Relaxed point defects in BaSrGaTaO6 (F-43m)

Each is one defect in a periodic cell, named by the atoms that it adds and removes. Nearby atoms may have rearranged, and its site needn't be the most stable one. Unless it was free, the lattice is the bulk crystal's, which may come from another functional.

One interstitial Cu atom (Ba6CuGa6O36Sr6Ta6, charge +1), loosely relaxed in r2SCAN:
61
Lattice="3.9902 7.9805 3.9902 -7.9805 3.9902 3.9902 -3.9902 -3.9902 7.9805" pbc="T T T"
Sr -2.015 2.056 2.593
O -2.006 -0.004 4.029
O -4.012 2.002 4.043
O 0.003 2.029 4.049
O -6.01 3.971 3.971
Ga -4.034 4.028 4.008
Ta 0.031 4.048 4.025
O -0.02 6.007 4.011
O -2.001 4.04 4.074
Sr -2.04 5.992 5.918
O -4.013 -0.007 5.961
Sr -6 1.976 5.97
Ba -1.997 2.007 6.04
O -8.024 4.049 5.965
O -4.053 3.992 5.978
O 0.044 4.003 5.991
Ba -6.018 6.013 5.982
Ba 1.998 6.032 5.986
O -3.998 7.998 5.973
O 0.026 8.049 5.991
O -3.859 -1.966 7.903
O -5.981 -0.03 7.948
Ta -4.056 3.974 7.948
O -2.034 3.977 7.924
O -4.042 5.985 7.936
O -0.022 6.003 7.929
O -2.008 8.005 7.938
Ga -3.971 0.032 7.977
O -2 0.079 8.013
O -7.951 1.984 7.957
O -4.044 1.999 7.953
Ga -7.979 3.987 7.998
O -6.02 3.999 7.975
Ga 0.004 3.99 7.963
O -5.996 8.033 7.954
Ga -4.024 8.014 7.95
Ta -0.022 7.984 7.974
O -4.003 10.011 7.971
Cu -5.896 -2.041 8.168
Ba -2.054 5.985 9.639
O -4.01 3.975 9.933
O -7.951 -0.032 9.964
O -4.043 -0.01 10.006
Sr -9.998 2.025 9.97
Ba -6.005 1.982 9.977
Sr -1.997 2.043 9.961
O -8.004 3.977 9.987
O -0.038 4.004 9.958
Sr -6.003 5.986 9.969
O -4.002 8.001 9.955
O -2.032 3.971 11.914
O -4.098 5.986 11.867
Ta -11.954 0.002 11.954
O -8.036 2.012 11.962
Ta -7.995 4.004 11.972
O -6.011 3.956 11.976
Ga -4.039 3.996 11.953
O -7.951 5.993 11.951
O -5.977 8.038 11.998
Ta -4.023 7.989 11.954
Ba -5.99 5.991 13.946

One interstitial Cu atom (Ba6CuGa6O36Sr6Ta6, charge +3), loosely relaxed in r2SCAN:
61
Lattice="3.9902 7.9805 3.9902 -7.9805 3.9902 3.9902 -3.9902 -3.9902 7.9805" pbc="T T T"
Sr -1.997 2.066 2.606
O -6.016 4.09 3.924
O -2.001 0.006 4.01
O -4.027 2.008 4.023
O 0.008 2.032 4.031
Ga -4.007 4.049 4.001
Ta 0.051 4.046 4.023
O 0.049 6.023 3.995
O -1.977 4.047 4.063
Sr -2.043 5.976 5.914
O -4.027 -0.031 5.972
Sr -5.946 1.975 5.967
Ba -2.007 2.01 6.034
O -7.958 3.974 5.96
O -4.087 3.969 5.968
O 0.04 4.002 5.99
Ba -6.015 6.015 5.992
Ba 1.977 6.033 5.986
O -4.008 8.007 5.965
O -0.008 8.011 5.99
O -4.085 1.981 7.945
Ta -4.066 3.97 7.942
O -2.049 3.965 7.901
O -4.036 5.973 7.907
O 0.022 5.992 7.94
Ga -4.024 7.983 7.948
O -2.014 8.022 7.938
O -4.049 10.007 7.947
O -4.173 -1.966 8.027
O -5.977 -0.162 8.018
O -2.02 -0.038 7.966
Ga -3.951 0.059 7.989
O -7.942 1.984 7.975
Ga -7.967 4.007 7.993
O -6.018 4.008 8.009
Ga -0.026 3.972 7.958
O -5.976 8.002 7.994
Ta -0.02 7.983 7.965
Ta -3.916 11.903 7.969
Cu -5.998 -1.988 8.082
Ba -2.035 5.968 9.545
Sr -2.006 2.001 9.916
O -3.976 3.993 9.943
Sr -6.041 5.976 9.916
O -7.974 0.001 9.961
O -3.996 0.029 10.006
Ba -5.989 1.998 9.997
Sr -10.001 2.086 9.967
O -8.011 3.981 9.982
O -0.053 4.024 9.982
O -3.969 7.985 9.993
O -5.994 4.056 11.937
O -7.962 2.023 11.986
Ta -7.992 4.004 11.967
Ga -4.062 3.952 11.951
O -2.023 4.168 12.003
O -8.024 5.988 11.979
O -3.833 5.974 11.982
O -5.978 7.932 11.965
Ta -4.087 8.07 11.966
Ba -5.987 5.975 13.943

One interstitial Cu atom (Ba6CuGa6O36Sr6Ta6, charge -1), loosely relaxed in r2SCAN:
61
Lattice="3.9902 7.9805 3.9902 -7.9805 3.9902 3.9902 -3.9902 -3.9902 7.9805" pbc="T T T"
Sr -1.968 1.974 2.625
O -4.014 1.982 4.041
O -5.993 3.964 4.018
Ga -4.058 4.013 4.003
Ta 0.019 4.027 4.024
O -1.999 -0.033 4.079
O 0.039 1.996 4.081
O -2.011 3.976 4.069
O -0.182 5.947 4.068
O -4.034 0.02 5.945
Sr -6.071 2.066 5.861
Sr -2.04 5.976 5.923
Ba -1.997 1.992 6.047
O -3.999 3.987 5.983
O 0.047 3.971 5.998
O -8.05 4.063 5.985
Ba -5.994 5.994 5.969
Ba 2.01 6.006 5.965
O -3.982 7.997 5.974
O 0.081 8.061 5.993
O -3.448 -1.89 7.792
O -5.981 0.071 7.894
O -7.978 1.994 7.946
O -6.008 3.942 7.917
O -2.022 3.972 7.932
O -4.049 5.973 7.939
O -0.023 5.993 7.907
O -6.009 8.038 7.941
O -1.996 7.96 7.906
Ta -4.168 -3.807 7.984
Ga -3.955 -0.032 7.953
O -1.925 0.159 8.014
O -3.987 1.989 7.992
Ga -7.964 3.967 7.999
Ta -4.044 3.952 7.95
Ga 0.024 3.993 7.975
Ga -4.022 8.048 7.952
Ta -0.023 7.971 7.976
O -3.942 9.993 8.022
Cu -5.95 -1.993 8.194
Ba -2.043 5.973 9.648
Sr -9.932 1.957 9.936
Sr -1.919 1.987 9.918
O -4.079 4.009 9.924
O -7.939 -0.017 9.955
O -4.042 -0.039 10.004
Ba -5.987 1.962 9.964
O -7.938 3.975 9.987
O -0.052 4.042 9.955
Sr -5.978 5.979 9.983
O -4.02 7.954 9.953
O -2.11 3.473 11.765
O -4.05 5.99 11.879
Ta -3.985 7.986 11.939
O -7.963 2.021 11.977
Ta -7.95 4.007 11.97
O -5.97 3.996 11.998
Ga -3.97 3.966 11.957
O -7.9 6.007 11.951
O -5.967 8.031 12
Ba -6.017 6.051 14.014

One interstitial Cu atom (Ba6CuGa6O36Sr6Ta6, atomic moments summing to 0.8 μB), loosely relaxed in r2SCAN:
61
Lattice="3.9902 7.9805 3.9902 -7.9805 3.9902 3.9902 -3.9902 -3.9902 7.9805" pbc="T T T"
Sr -1.995 2.023 2.608
O -4.018 1.991 4.023
O -5.993 3.991 4.003
Ga -4.045 4.02 4.006
Ta 0.029 4.035 4.022
O -0.099 5.974 4.023
O -1.998 -0.016 4.062
O 0.022 2.013 4.072
O -2.004 4.007 4.065
O -4.042 0.048 5.947
Sr -6.022 2.02 5.915
Sr -2.033 5.978 5.918
Ba -1.996 2.004 6.045
O -8.021 4.031 5.989
O -4.018 3.98 5.979
O 0.032 4.006 5.996
Ba -6.023 5.997 5.955
Ba 2.017 6.021 5.97
O -4.014 8.015 5.97
O 0.067 8.035 5.991
O -3.704 -1.906 7.791
O -5.963 -0.014 7.943
O -7.952 1.975 7.95
O -6.01 3.97 7.933
Ta -4.047 3.971 7.949
O -2.026 3.978 7.937
O -4.037 5.984 7.919
O 0.011 5.992 7.945
Ga -4.015 8.023 7.95
O -1.997 7.956 7.902
Ga -3.96 0.025 7.962
O -1.966 0.1 7.988
O -4.007 2.001 7.988
Ga -7.967 3.971 7.999
Ga 0.021 3.985 7.972
O -5.997 8.025 7.968
Ta -0.018 7.968 7.975
O -3.956 9.984 8.017
Cu -5.833 -2.109 8.187
Ba -2.038 5.972 9.654
Sr -1.958 2.015 9.945
O -4.079 4.021 9.923
O -0.014 4.001 9.945
O -7.956 -0.01 9.965
O -4.023 -0.025 10.006
Sr -9.974 1.976 9.969
Ba -5.99 1.973 9.971
O -7.958 3.966 9.985
Sr -5.985 5.982 9.979
O -3.984 7.956 9.957
O -2.083 3.705 11.763
O -7.932 5.995 11.933
O -3.986 5.971 11.91
O -7.982 2.018 11.983
Ta -7.974 4.006 11.969
O -5.988 3.988 12
Ga -4.011 3.972 11.953
Ta -0.052 4.044 11.966
O -5.952 7.987 11.963
Ta -3.983 7.978 11.951
Ba -6.003 6.02 13.983

One interstitial Cu atom (Ba6CuGa6O36Sr6Ta6, charge +2, atomic moments summing to 0.9 μB), loosely relaxed in r2SCAN:
61
Lattice="3.9902 7.9805 3.9902 -7.9805 3.9902 3.9902 -3.9902 -3.9902 7.9805" pbc="T T T"
Sr -1.987 2.053 2.597
O -6.017 4.053 3.942
O -2.004 0.008 4.017
O -4.02 2.008 4.019
O 0.012 2.028 4.042
Ga -4.017 4.038 4.002
Ta 0.045 4.047 4.025
O 0.009 6.014 4.002
O -1.986 4.035 4.062
Sr -2.039 5.981 5.911
O -4.026 -0.014 5.965
Sr -5.968 1.969 5.975
Ba -2.004 2.006 6.034
O -7.981 3.997 5.967
O -4.077 3.966 5.973
O 0.036 4.006 5.991
Ba -6.018 6.009 5.985
Ba 1.987 6.032 5.982
O -4.013 8.012 5.968
O 0.005 8.016 5.993
Ta -4.059 3.97 7.943
O -2.038 3.975 7.905
O -4.036 5.978 7.911
O 0.018 5.999 7.942
Ga -4.023 7.994 7.948
O -2.011 8.015 7.933
O -4.082 -1.969 7.988
O -5.983 -0.068 7.99
Ga -3.969 0.042 7.986
O -2.014 -0.009 7.972
O -7.963 1.989 7.968
O -4.044 1.991 7.961
Ga -7.97 3.997 7.997
O -6.015 3.998 7.997
Ga -0.01 3.977 7.958
O -5.983 8.011 7.985
Ta -0.021 7.985 7.968
O -4.023 10.006 7.959
Ta -3.947 11.93 7.968
Cu -6 -1.989 8.098
Ba -2.036 5.972 9.569
Sr -2.003 2.022 9.939
O -3.991 3.994 9.94
Sr -6.01 5.978 9.944
O -7.976 0.004 9.966
O -4.006 0.016 10.011
Ba -5.997 1.99 9.987
Sr -10.007 2.057 9.981
O -8.006 3.976 9.984
O -0.039 4.013 9.968
O -3.98 7.989 9.976
O -7.978 2.017 11.991
Ta -7.993 4.001 11.968
O -6 4.019 11.954
Ga -4.044 3.973 11.955
O -2.022 4.073 11.964
O -8.004 5.988 11.967
O -3.929 5.982 11.954
O -5.978 7.962 11.964
Ta -4.058 8.045 11.963
Ba -5.983 5.986 13.941
